Relaxed structures: I-42d SiO2(110) on P43212 ZnP2(001)

1 cell of SiO2(110) on 1 of ZnP2(001), with [1-1-1] along [100]; the film is strained by +3.1% and −2.4% in the plane and +0.5% along its normal. The learned potential PET-MAD placed the film on the substrate, for up to three pairs of terminations. DFT then relaxed up to 6 Å on each side of the interface, with the rest of the substrate held and the rest of the film rigid, and the same atoms of each slab alone.

The interface (22 O, 16 P, 11 Si and 8 Zn atoms), relaxed in r2SCAN+rVV10:
57
Lattice="5.0366 0 0 0 5.0366 0 0 0 50.4" pbc="T T F"
P 3.63 1.012 7.157
Zn 2.032 4.403 7.564
P 2.632 2.392 8.506
P 0.034 0.035 8.552
P 0.971 1.59 9.75
Zn 4.339 3.268 9.896
Zn 1.743 0.681 11.749
P 3.431 4.037 11.903
P 2.56 2.422 13.132
P 4.995 4.94 13.097
P 4.124 1.519 14.326
Zn 0.775 3.2 14.48
Zn 3.2 0.775 16.341
P 1.519 4.124 16.494
P 2.422 2.56 17.689
P 4.94 4.995 17.723
P 4.037 3.422 18.923
Zn 0.691 1.745 19.071
Zn 3.287 4.334 20.937
P 1.652 1.03 21.081
P 0.065 0.086 22.181
P 2.459 2.644 22.387
P 0.788 3.522 23.507
Zn 4.107 1.552 23.703
O 3.449 0.009 24.695
Si 1.992 4.628 25.152
O 1.211 0.942 25.686
O 1.875 3.483 26.302
Si 1.692 1.978 26.854
O 3.127 1.511 27.431
O 0.617 1.933 28.047
Si 4.145 1.945 28.606
O 3.792 3.435 29.12
O 3.996 0.922 29.841
Si 4.145 4.433 30.338
O 0.623 4.176 30.835
O 3.141 4.179 31.576
Si 1.627 4.433 32.072
O 1.358 0.904 32.581
O 1.364 3.422 33.301
Si 1.627 1.914 33.81
O 3.141 1.658 34.307
O 0.623 1.661 35.047
Si 4.145 1.915 35.544
O 3.877 3.422 36.053
O 3.882 0.904 36.773
Si 4.145 4.433 37.281
O 0.623 4.176 37.778
O 3.144 4.163 38.522
Si 1.629 4.419 39.016
O 1.393 0.882 39.556
O 1.335 3.402 40.234
Si 1.613 1.907 40.776
O 3.129 1.708 41.302
O 0.562 1.677 41.983
Si 4.191 2.383 42.308
O 3.902 3.528 43.247

The strained slab of I-42d SiO2(110) alone (22 O and 11 Si atoms), relaxed in r2SCAN+rVV10:
33
Lattice="5.0366 0 0 0 5.0366 0 0 0 32" pbc="T T F"
O 3.392 4.25 6.687
Si 2.143 4.51 7.497
O 1.389 0.865 7.774
O 1.417 3.433 8.447
Si 1.61 1.921 8.974
O 3.093 1.628 9.544
O 0.581 1.709 10.196
Si 4.121 1.924 10.745
O 3.854 3.43 11.261
O 3.904 0.914 11.985
Si 4.138 4.437 12.489
O 0.616 4.181 12.986
O 3.134 4.184 13.726
Si 1.62 4.438 14.223
O 1.351 0.908 14.732
O 1.357 3.427 15.452
Si 1.62 1.919 15.961
O 3.134 1.662 16.457
O 0.616 1.665 17.198
Si 4.138 1.919 17.694
O 3.87 3.427 18.204
O 3.875 0.909 18.923
Si 4.138 4.437 19.432
O 0.616 4.181 19.929
O 3.137 4.168 20.672
Si 1.622 4.424 21.166
O 1.386 0.886 21.707
O 1.328 3.407 22.384
Si 1.607 1.912 22.927
O 3.122 1.712 23.453
O 0.555 1.681 24.134
Si 4.184 2.387 24.459
O 3.896 3.533 25.397
